Relaxed point defects in Ba2Ti3O8 (C2/m)

Each is one defect in a periodic cell, named by the atoms that it adds and removes. Nearby atoms may have rearranged, and its site needn't be the most stable one. Unless it was free, the lattice is the bulk crystal's, which may come from another functional.

Lu in place of one Ba atom (Ba9LuO40Ti15, charge +1), loosely relaxed in r2SCAN:
65
Lattice="-7.98 -3.0911 4.8628 2.7188 -3.0911 9.7548 -6.2262 9.2733 -0.0097" pbc="T T T"
O -1.099 1.34 0.693
O -5.806 6.051 2.339
Ti -7.135 4.73 2.414
O -8.291 6.229 2.526
Ti -6.912 7.649 2.484
O -2.106 3.041 2.622
O -1.96 0.013 2.988
Ba -4.29 3.111 4.02
Ba -10.425 6.283 3.954
O -6.768 1.722 4.236
O -6.649 -1.703 4.262
O -0.097 -1.289 4.284
O -6.744 4.377 4.25
Ti -8.118 3.06 4.757
Ti -14.058 6.115 4.935
Ti -1.605 0.047 4.971
O -2.97 1.302 5.352
O -9.343 4.453 5.411
O -3.142 4.922 5.432
O -2.747 -1.375 5.545
O -9.346 1.755 5.461
Ba -11.764 3.116 5.65
Ba -5.497 0.065 5.702
Ba -5.63 6.115 5.796
O -1.028 0.473 6.73
O -7.209 -3.338 6.81
O -7.629 3.135 6.827
O -7.566 0.116 7.241
Ti -2.497 1.661 7.3
O -3.926 3.11 7.328
Ti -8.86 4.567 7.277
Ti -2.765 4.578 7.254
O -7.756 6.112 7.269
Ti -2.871 -1.806 7.426
Ti -8.823 -1.413 7.359
Ti -8.844 1.476 7.36
O -4.183 -3.082 7.534
O -3.9 -0.085 7.741
O -10.204 3.151 7.764
O -3.937 6.2 7.849
Lu -6.016 -3.133 8.909
Ba -5.974 3.11 8.938
O -7.996 -1.874 9.047
Ba 0.245 -0.096 8.966
O -2.266 1.311 9.12
O -2.224 -1.377 9.168
O -8.541 1.81 9.175
O -8.472 4.438 9.187
Ti -3.635 -0.078 9.688
Ti -9.87 3.237 9.703
O -4.97 -1.486 10.096
O -11.26 4.564 10.122
O -4.87 1.273 10.3
O -4.697 4.865 10.369
Ba -7.336 -0.005 10.568
Ba -1.005 -3.106 10.66
O -3.187 -0.152 11.609
O -9.413 3.297 11.601
O -3.165 -3.084 12.068
Ti -4.415 -1.68 12.15
O -9.403 0.115 12.082
Ti -4.443 -4.568 12.222
O -5.689 -3.101 12.256
O -5.781 -0.027 12.663
O -10.093 1.816 13.948

Lu in place of one Ba atom (Ba9LuO40Ti15, charge +1), loosely relaxed in HSE06:
65
Lattice="-7.98 -3.0911 4.8628 2.7188 -3.0911 9.7548 -6.2262 9.2733 -0.0097" pbc="T T T"
O -1.102 1.335 0.699
O -5.822 6.059 2.325
Ti -7.134 4.737 2.419
O -8.277 6.229 2.539
Ti -6.91 7.654 2.481
O -2.092 3.042 2.625
O -1.969 0.012 2.996
Ba -4.278 3.111 4.008
Ba -10.42 6.257 3.963
O -6.767 1.726 4.23
O -6.737 4.378 4.245
O -6.645 -1.713 4.258
O -0.103 -1.286 4.279
Ti -8.118 3.062 4.748
Ti -14.059 6.105 4.933
Ti -1.62 0.05 4.975
O -2.977 1.298 5.364
O -9.34 4.448 5.416
O -3.138 4.924 5.442
O -9.338 1.759 5.462
O -2.756 -1.367 5.551
Ba -5.518 0.054 5.714
Ba -11.759 3.119 5.652
Ba -5.631 6.141 5.789
O -1.04 0.472 6.726
O -7.217 -3.345 6.805
O -7.624 3.14 6.822
O -7.589 0.116 7.225
Ti -2.486 1.663 7.301
O -3.914 3.118 7.333
Ti -8.853 4.556 7.271
Ti -2.761 4.571 7.254
O -7.774 6.106 7.259
Ti -2.877 -1.803 7.427
Ti -8.829 -1.415 7.355
Ti -8.841 1.477 7.358
O -4.169 -3.074 7.543
O -3.913 -0.089 7.755
O -10.205 3.155 7.771
O -3.934 6.201 7.856
Lu -6.018 -3.128 8.915
Ba 0.266 -0.071 8.949
Ba -5.962 3.101 8.933
O -8.012 -1.868 9.043
O -2.269 1.31 9.111
O -2.225 -1.373 9.158
O -8.541 1.808 9.161
O -8.473 4.433 9.181
Ti -3.633 -0.075 9.69
Ti -9.867 3.24 9.7
O -4.963 -1.483 10.116
O -11.249 4.562 10.129
O -4.86 1.276 10.308
O -4.704 4.87 10.376
Ba -7.327 -0.021 10.567
Ba -1.032 -3.103 10.661
O -3.183 -0.156 11.603
O -9.412 3.296 11.595
O -3.174 -3.084 12.063
O -9.411 0.111 12.065
Ti -4.435 -4.577 12.226
Ti -4.406 -1.684 12.152
O -5.666 -3.108 12.267
O -5.781 -0.014 12.672
O -10.106 1.807 13.949

Lu in place of one Ba atom (Ba9LuO40Ti15, atomic moments summing to 0.9 μB), relaxed in HSE06:
65
Lattice="-7.98 -3.0911 4.8628 2.7188 -3.0911 9.7548 -6.2262 9.2733 -0.0097" pbc="T T T"
O -1.199 1.341 0.647
O -5.784 5.961 2.349
Ti -7.123 4.748 2.411
O -8.347 6.107 2.496
Ti -6.965 7.672 2.492
O -2.066 3.032 2.62
O -2.025 0.145 3.035
Ba -4.249 3.104 3.984
Ba -10.424 6.257 3.979
O -6.667 -1.684 4.227
O -6.736 1.696 4.234
O -0.088 -1.241 4.308
O -6.744 4.342 4.258
Ti -8.084 3.032 4.743
Ti -7.879 -3.101 4.935
Ti -1.61 0.083 4.973
O -2.999 1.325 5.412
O -9.347 4.414 5.404
O -3.141 4.91 5.448
O -2.749 -1.351 5.544
O -9.316 1.738 5.481
Ba -11.772 3.117 5.648
Ba -5.516 0.009 5.725
Ba -5.627 6.126 5.746
O -1.042 0.517 6.729
O -7.292 -2.994 6.805
O -7.588 3.16 6.814
O -7.56 0.103 7.234
Ti -8.821 4.505 7.245
O -7.787 6.086 7.22
Ti -8.749 -1.512 7.331
Ti -2.495 1.683 7.304
Ti -2.763 4.599 7.275
Ti -2.883 -1.827 7.408
Ti -8.87 1.392 7.357
O -3.91 3.141 7.375
O -4.21 -3.049 7.517
O -3.901 -0.09 7.756
O -10.194 3.138 7.766
O -3.944 6.215 7.828
Lu -6.025 -3.097 8.935
Ba 0.267 -0.029 8.926
Ba -5.964 3.106 8.966
O -8.032 -1.839 9.1
O -2.211 -1.394 9.125
O -2.261 1.298 9.121
O -8.538 1.795 9.168
O -8.47 4.427 9.177
Ti -3.615 -0.082 9.678
Ti -9.845 3.214 9.688
O -4.972 -1.487 10.112
O -11.236 4.551 10.112
O -4.835 1.243 10.286
O -4.705 4.884 10.359
Ba -7.327 0.007 10.595
Ba -1.029 -3.091 10.651
O -3.16 -0.232 11.585
O -9.416 3.267 11.597
O -3.179 -3.104 12.034
Ti -4.402 -1.686 12.144
O -9.407 0.133 12.106
Ti -4.444 -4.571 12.191
O -5.675 -3.119 12.235
O -5.772 -0.117 12.678
O -10.128 1.844 13.991
